Relaxed structures from a DFT study of Cd on Ga's site at the coherent twin boundary on (111) in GaP (F-43m); a rotation twin

They can include metastable forms, forms that only their symmetry keeps from distorting, and reference structures, such as a clean host or a free molecule. Many lattices were held, and may come from another functional. Learned potentials proposed many of the starting structures, and made any amorphous part.

A periodic cell with the fault and a point defect at one site (1 Cd, 143 Ga and 144 P atoms, charge -1), relaxed in r2SCAN:
288
Lattice="11.5961 -6.695 0 0 13.3901 0 0 0 37.8991" pbc="T T T"
P 5.8 -3.349 2.352
P 9.668 -3.349 2.352
P 0.003 -0.002 2.354
P 3.868 -0.002 2.354
P 7.734 -0.002 2.354
P 1.936 3.345 2.354
P 5.801 3.345 2.354
P 9.665 3.345 2.352
P 0.004 6.692 2.352
P 3.868 6.693 2.354
P 7.733 6.692 2.352
P 1.936 10.042 2.352
Ga 7.734 -4.465 3.139
Ga 1.936 -1.117 3.146
Ga 5.801 -1.117 3.146
Ga 9.667 -1.118 3.145
Ga 0.004 2.23 3.146
Ga 3.868 2.23 3.148
Ga 7.734 2.23 3.146
Ga 1.936 5.577 3.146
Ga 5.801 5.577 3.147
Ga 9.666 5.577 3.145
Ga 0.003 8.925 3.14
Ga 3.868 8.925 3.145
P 7.735 -4.464 5.498
P 1.937 -1.116 5.508
P 5.802 -1.117 5.508
P 9.669 -1.117 5.506
P 0.005 2.23 5.508
P 3.87 2.231 5.509
P 7.734 2.23 5.508
P 1.937 5.578 5.508
P 5.802 5.578 5.508
P 9.667 5.578 5.506
P 0.004 8.926 5.498
P 3.87 8.926 5.506
Ga 9.665 -5.579 6.296
Ga 3.869 -2.232 6.302
Ga 7.736 -2.235 6.296
Ga 1.938 1.115 6.306
Ga 5.802 1.115 6.305
Ga 9.671 1.116 6.296
Ga 0.005 4.462 6.302
Ga 3.869 4.462 6.306
Ga 7.735 4.462 6.302
Ga 1.935 7.812 6.296
Ga 5.805 7.811 6.296
Ga 0.004 11.154 6.296
P 9.662 -5.578 8.653
P 3.87 -2.23 8.662
P 7.738 -2.238 8.653
P 1.935 1.114 8.664
P 5.805 1.114 8.664
P 9.675 1.116 8.653
P 0.007 4.462 8.662
P 3.87 4.465 8.664
P 7.734 4.462 8.662
P 1.934 7.816 8.653
P 5.807 7.816 8.653
P 0.002 11.152 8.653
Ga 7.747 -0.007 9.444
Ga 3.87 6.708 9.444
Ga 11.589 6.688 9.444
Ga 5.804 -3.345 9.461
Ga 9.671 -3.35 9.46
Ga 3.87 0 9.47
Ga 1.938 3.347 9.47
Ga 5.803 3.347 9.47
Ga 9.666 3.345 9.46
Ga 0.008 6.694 9.461
Ga 7.733 6.694 9.46
Ga 1.937 10.046 9.461
P 9.672 -3.352 11.833
P 5.803 -3.34 11.833
P 3.868 0.008 11.839
P 7.754 -0.011 11.805
P 1.942 3.344 11.84
P 5.795 3.345 11.839
P 9.661 3.343 11.833
P 0.01 6.694 11.833
P 3.869 6.719 11.805
P 7.727 6.694 11.833
P 11.579 6.684 11.805
P 1.933 10.05 11.833
Ga 3.868 -2.222 12.631
Ga 7.742 -2.232 12.626
Ga 1.906 1.099 12.624
Ga 5.83 1.099 12.624
Ga 9.671 1.11 12.626
Ga 0.01 4.459 12.631
Ga 3.868 4.498 12.624
Ga 7.726 4.46 12.631
Ga 11.591 4.463 12.626
Ga 1.939 7.819 12.626
Ga 5.797 7.819 12.626
Ga 9.661 7.805 12.626
P 1.831 1.058 14.948
P 5.901 1.059 14.948
P 3.866 4.584 14.948
P 3.866 -2.217 14.994
P 7.753 -2.248 14.99
P 9.692 1.108 14.99
P 11.575 4.446 14.99
P 0.012 4.458 14.994
P 7.72 4.458 14.994
P 1.929 7.84 14.99
P 5.804 7.841 14.99
P 9.637 7.802 14.99
Ga 7.732 -4.462 15.775
Ga 11.578 -4.485 15.762
Ga 5.827 -1.118 15.762
Ga 9.676 -1.122 15.772
Cd 3.866 2.234 15.786
Ga 7.75 2.21 15.762
Ga 1.944 5.608 15.762
Ga 5.788 5.608 15.762
Ga 9.651 5.573 15.772
Ga 0.001 8.928 15.776
Ga 3.866 8.943 15.772
Ga 1.904 12.271 15.762
P 7.729 -4.462 18.149
P 1.936 -1.11 18.142
P 5.792 -1.109 18.142
P 9.663 -1.115 18.145
P 0.004 2.236 18.142
P 7.723 2.235 18.142
P 11.594 2.234 18.149
P 1.932 5.575 18.142
P 5.795 5.575 18.143
P 9.661 5.58 18.145
P 3.864 8.93 18.146
P 3.862 2.234 18.285
Ga 5.796 -3.338 18.928
Ga 9.668 -3.349 18.928
Ga 0.002 0.004 18.924
Ga 7.725 0.004 18.925
Ga 9.655 3.346 18.928
Ga 0.004 6.693 18.928
Ga 3.863 6.693 18.925
Ga 7.722 6.693 18.928
Ga 1.931 10.052 18.928
Ga 3.863 0.009 18.966
Ga 1.936 3.346 18.966
Ga 5.789 3.346 18.965
P 11.594 -6.693 21.301
P 9.659 -3.343 21.305
P 3.862 -0.019 21.336
P 7.726 0.003 21.302
P 11.59 0.001 21.305
P 1.912 3.359 21.336
P 5.812 3.359 21.336
P 9.661 3.352 21.305
P 3.862 6.695 21.302
P 7.73 6.696 21.305
P 1.931 10.042 21.305
P 5.793 10.042 21.305
Ga 9.662 -5.576 22.086
Ga 7.725 -2.229 22.086
Ga 11.582 -2.225 22.109
Ga 1.93 1.118 22.093
Ga 5.793 1.118 22.093
Ga 9.658 1.119 22.086
Ga 3.862 4.464 22.093
Ga 7.737 4.47 22.109
Ga 1.929 7.81 22.086
Ga 5.795 7.81 22.086
Ga 3.862 11.149 22.109
Ga -0.001 11.161 22.086
P 9.66 -5.578 24.461
P 7.725 -2.23 24.461
P 11.584 -2.226 24.477
P 1.926 1.116 24.467
P 5.795 1.116 24.467
P 9.658 1.118 24.461
P 3.861 4.466 24.467
P 7.734 4.468 24.477
P 11.593 4.465 24.461
P 1.928 7.811 24.461
P 5.794 7.811 24.461
P 3.861 11.151 24.477
Ga 11.591 -4.462 25.25
Ga 5.794 -1.116 25.25
Ga 3.861 2.232 25.247
Ga 7.727 2.233 25.25
Ga 11.592 2.233 25.245
Ga 1.928 5.581 25.25
Ga 5.795 5.581 25.25
Ga 7.727 8.927 25.245
Ga 1.928 12.274 25.25
Ga 9.653 -1.112 25.253
Ga 9.665 5.583 25.253
Ga 3.861 8.921 25.253
P 11.591 -4.463 27.619
P 5.794 -1.116 27.619
P 9.655 -1.114 27.622
P 3.86 2.232 27.618
P 7.727 2.232 27.619
P 11.591 2.232 27.616
P 1.928 5.58 27.619
P 5.794 5.58 27.619
P 9.661 5.581 27.622
P 3.861 8.923 27.622
P 7.726 8.927 27.616
P 1.927 12.274 27.62
Ga 11.593 -6.694 28.413
Ga 9.658 -3.347 28.409
Ga 3.86 0 28.409
Ga 7.724 0.001 28.413
Ga 11.59 0.001 28.409
Ga 1.927 3.348 28.409
Ga 5.793 3.348 28.409
Ga 9.659 3.348 28.409
Ga 3.86 6.693 28.413
Ga 7.726 6.696 28.409
Ga 1.928 10.042 28.409
Ga 5.793 10.042 28.409
P 9.66 -3.348 30.79
P 3.862 -0.001 30.79
P 7.727 0 30.792
P 11.593 -0.001 30.79
P 1.93 3.347 30.79
P 5.795 3.347 30.79
P 9.661 3.347 30.79
P 3.863 6.694 30.793
P 7.728 6.695 30.79
P 11.594 6.695 30.793
P 1.93 10.042 30.79
P 5.795 10.042 30.79
Ga 11.594 -4.463 31.58
Ga 5.795 -1.117 31.58
Ga 9.661 -1.117 31.579
Ga 3.863 2.231 31.579
Ga 7.728 2.231 31.58
Ga 11.594 2.231 31.58
Ga 1.93 5.578 31.58
Ga 5.796 5.578 31.58
Ga 9.661 5.578 31.579
Ga 3.863 8.926 31.579
Ga 7.728 8.926 31.58
Ga 1.931 12.273 31.58
P 5.797 -1.118 33.945
P 9.663 -1.118 33.945
P -0.001 2.23 33.945
P 3.864 2.23 33.945
P 7.73 2.23 33.945
P 1.932 5.577 33.945
P 5.797 5.577 33.945
P 9.662 5.577 33.945
P -0.001 8.925 33.945
P 3.864 8.925 33.945
P 7.73 8.925 33.945
P 1.932 12.272 33.945
Ga 7.731 -2.233 34.733
Ga 1.932 1.114 34.733
Ga 5.797 1.114 34.733
Ga 9.662 1.114 34.733
Ga 0 4.461 34.733
Ga 3.865 4.462 34.733
Ga 7.73 4.461 34.733
Ga 1.933 7.809 34.733
Ga 5.797 7.809 34.733
Ga 9.663 7.809 34.733
Ga -0.001 11.156 34.733
Ga 3.865 11.157 34.733
P 3.867 -2.234 37.098
P 7.733 -2.235 37.098
P 1.934 1.113 37.099
P 5.8 1.113 37.099
P 9.665 1.113 37.098
P 0.002 4.46 37.098
P 3.867 4.46 37.099
P 7.732 4.46 37.098
P 1.935 7.808 37.098
P 5.8 7.808 37.098
P 9.665 7.808 37.098
P 0.001 11.155 37.098
Ga 9.667 -3.35 37.888
Ga 5.8 -3.35 37.888
Ga 3.868 -0.003 37.889
Ga 7.733 -0.003 37.889
Ga 1.935 3.344 37.889
Ga 5.8 3.345 37.89
Ga 9.665 3.344 37.888
Ga 0.002 6.692 37.888
Ga 3.868 6.692 37.889
Ga 7.733 6.691 37.888
Ga 1.935 10.04 37.888
Ga 0.002 13.387 37.89

A periodic cell with the fault and a point defect at one site (1 Cd, 143 Ga and 144 P atoms, charge -1), relaxed in r2SCAN:
288
Lattice="11.5961 -6.695 0 0 13.3901 0 0 0 37.8991" pbc="T T T"
P 3.861 -0.118 2.309
P 1.826 3.408 2.31
P 5.899 3.41 2.309
P 9.632 -3.335 2.352
P 0.008 0.009 2.358
P 7.715 0.009 2.358
P 11.57 0.02 2.352
P 9.687 3.36 2.352
P 3.862 6.683 2.358
P 7.75 6.716 2.352
P 1.924 10.015 2.352
P 5.799 10.016 2.352
Ga 7.727 -4.461 3.139
Ga 11.573 -4.438 3.125
Ga 5.783 -1.142 3.124
Ga 9.646 -1.107 3.135
Cd 3.864 2.233 3.145
Ga 11.593 2.234 3.139
Ga 7.747 2.257 3.125
Ga 1.899 5.586 3.125
Ga 5.825 5.587 3.125
Ga 9.673 5.589 3.135
Ga 3.862 8.913 3.135
Ga 1.94 12.247 3.125
P 7.727 -4.461 5.513
P 1.93 -1.108 5.506
P 5.792 -1.108 5.505
P 9.658 -1.113 5.509
P 0.001 2.232 5.506
P 7.721 2.232 5.506
P 11.592 2.234 5.513
P 1.933 5.577 5.505
P 5.79 5.577 5.506
P 9.661 5.582 5.509
P 3.862 8.927 5.509
P 3.861 2.234 5.645
Ga 9.666 -5.573 6.291
Ga 3.861 -2.226 6.287
Ga 7.72 -2.225 6.29
Ga 1.935 1.122 6.327
Ga 5.788 1.121 6.327
Ga 9.652 1.122 6.291
Ga -0.001 4.464 6.288
Ga 3.861 4.459 6.327
Ga 7.724 4.464 6.288
Ga 1.93 7.806 6.29
Ga 5.794 7.805 6.291
Ga 0.003 11.164 6.29
P 3.862 -2.228 8.663
P 7.73 -2.229 8.666
P 11.594 -2.23 8.664
P 1.912 1.108 8.696
P 5.811 1.108 8.696
P 9.661 1.116 8.666
P 3.862 4.485 8.696
P 7.726 4.465 8.664
P 11.59 4.466 8.666
P 1.931 7.815 8.666
P 5.793 7.815 8.666
P 9.659 7.811 8.666
Ga 5.796 -3.343 9.452
Ga 9.662 -3.347 9.453
Ga 3.862 0.003 9.459
Ga 7.737 -0.003 9.475
Ga 1.93 3.349 9.459
Ga 5.794 3.349 9.46
Ga 9.659 3.348 9.453
Ga -0.001 6.697 9.453
Ga 3.862 6.708 9.474
Ga 7.725 6.697 9.453
Ga 11.583 6.691 9.474
Ga 1.928 10.047 9.453
P 5.797 -3.345 11.839
P 9.662 -3.348 11.84
P 3.864 0 11.845
P 1.93 3.349 11.845
P 5.797 3.349 11.845
P 9.661 3.347 11.84
P 0 6.696 11.84
P 7.728 6.696 11.839
P 1.93 10.045 11.839
P 7.735 -0.002 11.855
P 3.864 6.703 11.855
P 11.589 6.692 11.855
Ga 3.864 -2.232 12.628
Ga 7.731 -2.234 12.631
Ga 11.594 -2.231 12.628
Ga 1.93 1.116 12.628
Ga 5.797 1.116 12.629
Ga 9.666 1.117 12.631
Ga 3.864 4.466 12.628
Ga 7.73 4.464 12.628
Ga 11.593 4.46 12.631
Ga 1.929 7.815 12.631
Ga 5.799 7.815 12.631
Ga 9.658 7.812 12.631
P 9.662 -5.579 15
P 3.866 -2.233 14.997
P 7.731 -2.234 15
P 1.933 1.115 14.998
P 5.798 1.115 14.998
P 9.665 1.116 15
P -0.001 4.463 14.997
P 3.866 4.463 14.998
P 7.732 4.463 14.997
P 1.931 7.811 15
P 5.8 7.812 15
P 0 11.156 15
Ga 7.731 -4.464 15.787
Ga 1.933 -1.117 15.782
Ga 5.798 -1.116 15.782
Ga 9.663 -1.116 15.783
Ga 0 2.231 15.782
Ga 3.865 2.231 15.782
Ga 7.732 2.231 15.782
Ga 1.933 5.578 15.782
Ga 5.799 5.579 15.782
Ga 9.664 5.579 15.783
Ga 0 8.926 15.787
Ga 3.866 8.926 15.783
P 7.733 -4.465 18.155
P 1.935 -1.118 18.151
P 5.8 -1.118 18.151
P 9.666 -1.118 18.152
P 0.002 2.23 18.151
P 3.868 2.23 18.151
P 7.733 2.23 18.151
P 1.935 5.577 18.151
P 5.801 5.577 18.151
P 9.666 5.577 18.152
P 0.003 8.925 18.155
P 3.868 8.925 18.152
Ga 5.8 -3.349 18.94
Ga 9.667 -3.349 18.939
Ga 0.003 -0.002 18.938
Ga 3.868 -0.002 18.938
Ga 7.733 -0.002 18.938
Ga 1.935 3.345 18.938
Ga 5.801 3.346 18.938
Ga 9.666 3.346 18.939
Ga 0.003 6.693 18.94
Ga 3.868 6.693 18.938
Ga 7.733 6.692 18.939
Ga 1.936 10.041 18.939
P 5.801 -3.35 21.306
P 9.667 -3.35 21.306
P 0.004 -0.002 21.305
P 3.869 -0.002 21.305
P 7.734 -0.002 21.305
P 1.936 3.345 21.305
P 5.801 3.345 21.305
P 9.667 3.345 21.306
P 0.003 6.693 21.306
P 3.869 6.692 21.305
P 7.734 6.692 21.306
P 1.936 10.04 21.306
Ga 9.667 -5.582 22.094
Ga 3.869 -2.234 22.094
Ga 7.734 -2.234 22.094
Ga 1.936 1.114 22.094
Ga 5.801 1.113 22.094
Ga 9.666 1.113 22.094
Ga 0.003 4.461 22.094
Ga 3.869 4.461 22.094
Ga 7.734 4.461 22.094
Ga 1.936 7.808 22.094
Ga 5.801 7.808 22.094
Ga 0.004 11.156 22.094
P 9.667 -5.582 24.459
P 3.869 -2.234 24.459
P 7.734 -2.234 24.459
P 1.936 1.113 24.459
P 5.801 1.114 24.459
P 9.667 1.113 24.459
P 0.003 4.461 24.459
P 3.869 4.461 24.459
P 7.734 4.461 24.459
P 1.936 7.808 24.459
P 5.801 7.808 24.459
P 0.003 11.156 24.459
Ga 7.734 -4.466 25.249
Ga 1.937 -1.119 25.249
Ga 5.801 -1.118 25.249
Ga 9.667 -1.118 25.25
Ga 0.003 2.23 25.249
Ga 3.868 2.229 25.249
Ga 7.734 2.23 25.249
Ga 1.936 5.576 25.249
Ga 5.802 5.577 25.249
Ga 9.666 5.577 25.25
Ga 0.003 8.924 25.249
Ga 3.868 8.924 25.25
P 7.734 -4.466 27.611
P 1.937 -1.119 27.611
P 5.801 -1.118 27.611
P 9.667 -1.118 27.612
P 0.003 2.23 27.611
P 3.869 2.23 27.612
P 7.734 2.23 27.611
P 1.935 5.576 27.611
P 5.802 5.577 27.611
P 9.667 5.577 27.612
P 0.004 8.925 27.612
P 3.869 8.924 27.612
Ga 5.802 -3.35 28.41
Ga 9.666 -3.35 28.41
Ga 0.005 -0.002 28.406
Ga 3.869 -0.002 28.41
Ga 7.733 -0.001 28.406
Ga 1.936 3.345 28.41
Ga 5.801 3.345 28.41
Ga 9.667 3.345 28.41
Ga 0.003 6.693 28.41
Ga 3.869 6.691 28.406
Ga 7.734 6.693 28.41
Ga 1.936 10.04 28.41
P 5.8 -3.349 30.783
P 9.665 -3.348 30.783
P 0.005 0.001 30.777
P 3.867 0 30.783
P 7.729 0.001 30.777
P 1.935 3.346 30.783
P 5.799 3.346 30.783
P 9.666 3.347 30.783
P 0.001 6.694 30.783
P 3.867 6.69 30.777
P 7.733 6.694 30.783
P 1.934 10.041 30.783
Ga 7.732 -4.464 31.581
Ga 1.934 -1.116 31.579
Ga 5.799 -1.116 31.578
Ga 9.66 -1.114 31.572
Ga 0.002 2.231 31.579
Ga 3.867 2.231 31.583
Ga 7.732 2.231 31.578
Ga 1.935 5.578 31.579
Ga 5.799 5.578 31.578
Ga 9.67 5.581 31.572
Ga 0.002 8.926 31.581
Ga 3.867 8.92 31.572
P 7.731 -4.463 33.941
P 1.935 -1.115 33.937
P 5.796 -1.115 33.936
P 9.653 -1.109 33.928
P 0.002 2.234 33.937
P 3.865 2.232 33.943
P 7.728 2.233 33.936
P 1.932 5.577 33.937
P 5.798 5.577 33.937
P 9.674 5.585 33.928
P 0 8.927 33.941
P 3.865 8.915 33.928
Ga 9.666 -5.576 34.733
Ga 7.726 -2.23 34.733
Ga 11.583 -2.224 34.716
Ga 1.933 1.117 34.743
Ga 5.797 1.116 34.742
Ga 9.659 1.12 34.733
Ga 3.865 4.463 34.743
Ga 7.744 4.471 34.716
Ga 1.932 7.807 34.734
Ga 5.799 7.806 34.733
Ga 3.865 11.144 34.716
Ga 0.004 11.16 34.734
P 9.667 -5.573 37.095
P 7.721 -2.227 37.095
P 11.574 -2.219 37.066
P 1.936 1.121 37.101
P 5.789 1.12 37.1
P 9.655 1.122 37.095
P 3.863 4.457 37.101
P 7.748 4.476 37.066
P 1.93 7.804 37.095
P 5.797 7.804 37.095
P 3.863 11.136 37.066
P 0.005 11.162 37.095
Ga 9.656 -3.339 37.885
Ga 0.006 0.006 37.893
Ga 3.863 -0.034 37.883
Ga 7.719 0.006 37.893
Ga 11.585 0.002 37.886
Ga 1.9 3.366 37.884
Ga 5.825 3.366 37.883
Ga 9.666 3.356 37.886
Ga 3.863 6.686 37.893
Ga 7.737 6.697 37.886
Ga 1.934 10.036 37.885
Ga 5.792 10.036 37.886

A periodic cell with the fault and a point defect at one site (1 Cd, 143 Ga and 144 P atoms, charge -1), relaxed in r2SCAN:
288
Lattice="11.5961 -6.695 0 0 13.3901 0 0 0 37.8991" pbc="T T T"
P 9.668 -3.351 2.35
P 3.86 -0.001 2.35
P 1.929 3.344 2.35
P 7.737 6.694 2.35
P 1.932 10.049 2.35
P 5.797 -3.345 2.353
P 7.732 0.001 2.356
P 5.801 3.349 2.353
P 9.666 3.354 2.35
P 0.001 6.693 2.353
P 3.866 6.696 2.356
P 0 0.001 2.491
Ga 7.734 -4.464 3.131
Ga 5.792 -1.111 3.135
Ga 9.665 -1.123 3.135
Ga 3.863 2.231 3.132
Ga 7.738 2.236 3.135
Ga 1.934 5.572 3.135
Ga 5.806 5.584 3.135
Ga 0.001 8.931 3.131
Ga 3.86 8.932 3.135
Ga 1.927 -1.111 3.172
Ga 0.001 2.226 3.173
Ga 9.67 5.583 3.172
P 7.732 -4.461 5.508
P 1.949 -1.122 5.542
P 5.799 -1.115 5.511
P 9.665 -1.111 5.511
P 3.864 2.234 5.508
P 7.729 2.234 5.512
P 0 2.254 5.543
P 1.932 5.584 5.511
P 5.798 5.58 5.511
P 9.647 5.572 5.543
P 0.001 8.931 5.508
P 3.869 8.93 5.511
Ga 9.664 -5.576 6.3
Ga 3.875 -2.234 6.314
Ga 7.733 -2.229 6.292
Ga 1.932 1.119 6.3
Ga 5.796 1.117 6.293
Ga 9.663 1.121 6.292
Ga 0.001 4.478 6.314
Ga 3.864 4.466 6.292
Ga 7.722 4.46 6.314
Ga 1.934 7.816 6.292
Ga 5.8 7.812 6.293
Ga 0 11.162 6.299
P 9.662 -5.573 8.672
P 3.873 -2.231 8.681
P 7.732 -2.227 8.666
P 1.934 1.122 8.672
P 5.797 1.119 8.666
P 9.663 1.122 8.666
P 0 4.477 8.681
P 3.864 4.468 8.666
P 7.723 4.464 8.681
P 1.933 7.817 8.666
P 5.799 7.815 8.666
P 0 11.161 8.672
Ga 5.804 -3.346 9.464
Ga 9.664 -3.341 9.46
Ga 0 0.005 9.458
Ga 3.866 0.004 9.46
Ga 7.731 0.005 9.456
Ga 5.792 3.349 9.464
Ga 1.932 3.354 9.46
Ga 9.662 3.352 9.46
Ga 0 6.707 9.464
Ga 3.866 6.7 9.456
Ga 7.73 6.699 9.46
Ga 1.934 10.047 9.46
P 5.8 -3.344 11.845
P 9.663 -3.342 11.843
P -0.001 0.005 11.841
P 3.865 0.005 11.843
P 7.73 0.005 11.84
P 1.932 3.353 11.843
P 5.795 3.351 11.845
P 9.663 3.352 11.842
P 0 6.703 11.845
P 3.865 6.7 11.84
P 7.73 6.699 11.843
P 1.933 10.047 11.843
Ga 9.663 -5.575 12.629
Ga 3.866 -2.228 12.629
Ga 7.732 -2.226 12.631
Ga 1.932 1.12 12.629
Ga 5.798 1.119 12.63
Ga 9.661 1.121 12.63
Ga -0.001 4.469 12.629
Ga 3.863 4.469 12.63
Ga 7.729 4.467 12.628
Ga 1.934 7.816 12.63
Ga 5.797 7.814 12.631
Ga -0.001 11.163 12.629
P 9.663 -5.575 14.996
P 3.865 -2.227 14.996
P 7.731 -2.227 14.997
P 1.932 1.121 14.996
P 5.798 1.12 14.997
P 9.663 1.12 14.997
P 0 4.469 14.996
P 3.865 4.468 14.997
P 7.73 4.468 14.996
P 1.933 7.816 14.997
P 5.798 7.815 14.997
P 0 11.163 14.996
Ga 7.731 -4.459 15.783
Ga 1.933 -1.112 15.783
Ga 5.798 -1.112 15.784
Ga 9.663 -1.112 15.784
Ga 0 2.237 15.783
Ga 3.865 2.236 15.783
Ga 7.731 2.236 15.783
Ga 1.933 5.583 15.784
Ga 5.798 5.583 15.784
Ga 9.663 5.583 15.783
Ga 0 8.931 15.783
Ga 3.865 8.931 15.784
P 7.731 -4.46 18.15
P 1.933 -1.112 18.15
P 0 2.235 18.15
P 3.866 2.235 18.15
P 7.731 2.235 18.15
P 9.663 5.583 18.149
P 0 8.93 18.15
P 5.798 -1.113 18.15
P 9.663 -1.113 18.15
P 1.933 5.582 18.15
P 5.798 5.582 18.15
P 3.865 8.93 18.15
Ga 5.798 -3.345 18.939
Ga 9.663 -3.345 18.939
Ga 0 0.003 18.939
Ga 3.865 0.003 18.939
Ga 7.731 0.003 18.938
Ga 1.933 3.35 18.938
Ga 5.798 3.35 18.939
Ga 9.663 3.351 18.938
Ga 0 6.698 18.939
Ga 3.865 6.698 18.938
Ga 7.731 6.698 18.938
Ga 1.932 10.045 18.938
P 5.798 -3.347 21.304
P 9.663 -3.347 21.304
P 0 0 21.304
P 3.865 0 21.304
P 7.731 0 21.303
P 1.933 3.348 21.303
P 5.798 3.348 21.304
P 9.664 3.348 21.303
P 0 6.695 21.304
P 3.865 6.695 21.303
P 7.731 6.695 21.304
P 1.933 10.043 21.303
Ga 9.663 -5.579 22.095
Ga 3.865 -2.231 22.095
Ga 7.731 -2.232 22.094
Ga 1.933 1.116 22.095
Ga 5.798 1.116 22.094
Ga 9.663 1.116 22.094
Ga 0 4.463 22.095
Ga 3.865 4.463 22.094
Ga 7.731 4.464 22.095
Ga 1.932 7.811 22.094
Ga 5.798 7.811 22.094
Ga 0 11.158 22.095
P 7.73 -2.235 24.457
P 1.933 1.113 24.458
P 5.798 1.114 24.456
P 9.664 1.113 24.456
P 0 4.46 24.458
P 3.866 4.46 24.456
P 7.731 4.461 24.458
P 1.932 7.808 24.456
P 5.798 7.809 24.456
P 9.663 7.808 24.458
P 0 11.156 24.458
P 3.865 11.156 24.458
Ga 5.798 -1.117 25.248
Ga 9.662 -1.119 25.248
Ga 7.732 2.228 25.248
Ga 1.934 5.576 25.248
Ga 5.798 5.578 25.248
Ga 3.864 8.923 25.248
Ga 0 2.228 25.251
Ga 3.865 2.229 25.251
Ga 9.664 5.576 25.251
Ga 0 8.924 25.25
Ga 7.731 8.924 25.251
Ga 1.932 12.271 25.251
P 5.798 -1.119 27.608
P 9.662 -1.122 27.608
P 0 2.225 27.611
P 3.867 2.227 27.611
P 7.733 2.225 27.608
P 1.935 5.573 27.608
P 5.798 5.576 27.608
P 9.664 5.574 27.611
P 0 8.92 27.611
P 3.864 8.92 27.608
P 7.73 8.922 27.611
P 1.932 12.269 27.611
Ga 9.664 -3.353 28.41
Ga 3.865 -0.006 28.41
Ga 7.731 -0.005 28.411
Ga 1.933 3.342 28.41
Ga 5.803 3.345 28.404
Ga 9.663 3.342 28.41
Ga 0 6.685 28.404
Ga 3.865 6.69 28.411
Ga 7.731 6.689 28.41
Ga 1.933 10.037 28.41
Ga 5.794 10.04 28.404
Ga 0 13.385 28.415
P 9.663 -3.355 30.781
P 3.864 -0.003 30.781
P 7.731 -0.005 30.784
P 1.934 3.34 30.781
P 5.81 3.349 30.772
P 9.667 3.343 30.78
P 0.001 6.678 30.773
P 3.866 6.69 30.784
P 7.733 6.692 30.781
P 1.931 10.038 30.78
P 5.788 10.044 30.773
P 0 13.385 30.787
Ga 5.795 -1.117 31.58
Ga 9.663 -1.125 31.579
Ga 0.001 2.227 31.589
Ga 3.879 2.234 31.563
Ga 7.736 2.228 31.58
Ga 1.935 5.57 31.579
Ga 5.802 5.578 31.579
Ga 9.664 5.575 31.589
Ga 0.001 8.907 31.563
Ga 3.861 8.923 31.579
Ga 7.719 8.929 31.563
Ga 1.933 12.27 31.589
P 5.793 -1.115 33.939
P 9.663 -1.128 33.939
P 0.001 2.22 33.946
P 3.886 2.239 33.911
P 7.739 2.23 33.94
P 1.935 5.568 33.939
P 5.805 5.58 33.939
P 9.671 5.579 33.946
P 0.001 8.9 33.911
P 3.859 8.926 33.939
P 7.712 8.934 33.911
P 1.927 12.274 33.945
Ga 7.724 -2.234 34.73
Ga 1.963 1.129 34.728
Ga 5.804 1.119 34.73
Ga 9.668 1.104 34.73
Ga 0.001 4.45 34.737
Ga 3.875 4.46 34.73
Ga 7.74 4.464 34.737
Ga 1.931 7.8 34.73
Ga 5.794 7.813 34.73
Ga 9.635 7.824 34.728
Ga 0.001 11.121 34.727
Ga 3.858 11.16 34.737
P 9.561 -5.521 37.053
P 7.709 -2.215 37.095
P 5.826 1.124 37.095
P 9.66 1.085 37.095
P 2.036 1.174 37.053
P 0.001 4.447 37.101
P 3.889 4.48 37.095
P 7.745 4.469 37.101
P 1.938 7.78 37.095
P 5.772 7.82 37.095
P 0.001 11.038 37.052
P 3.854 11.164 37.101
Ga 5.785 -3.341 37.878
Ga 9.634 -3.344 37.868
Cd 0.001 -0.002 37.89
Ga 3.885 0.022 37.868
Ga 7.732 -0.001 37.881
Ga 9.676 3.317 37.869
Ga 1.964 3.351 37.868
Ga 5.813 3.354 37.878
Ga 0.001 6.678 37.878
Ga 3.867 6.693 37.881
Ga 7.713 6.718 37.868
Ga 1.922 10.013 37.868
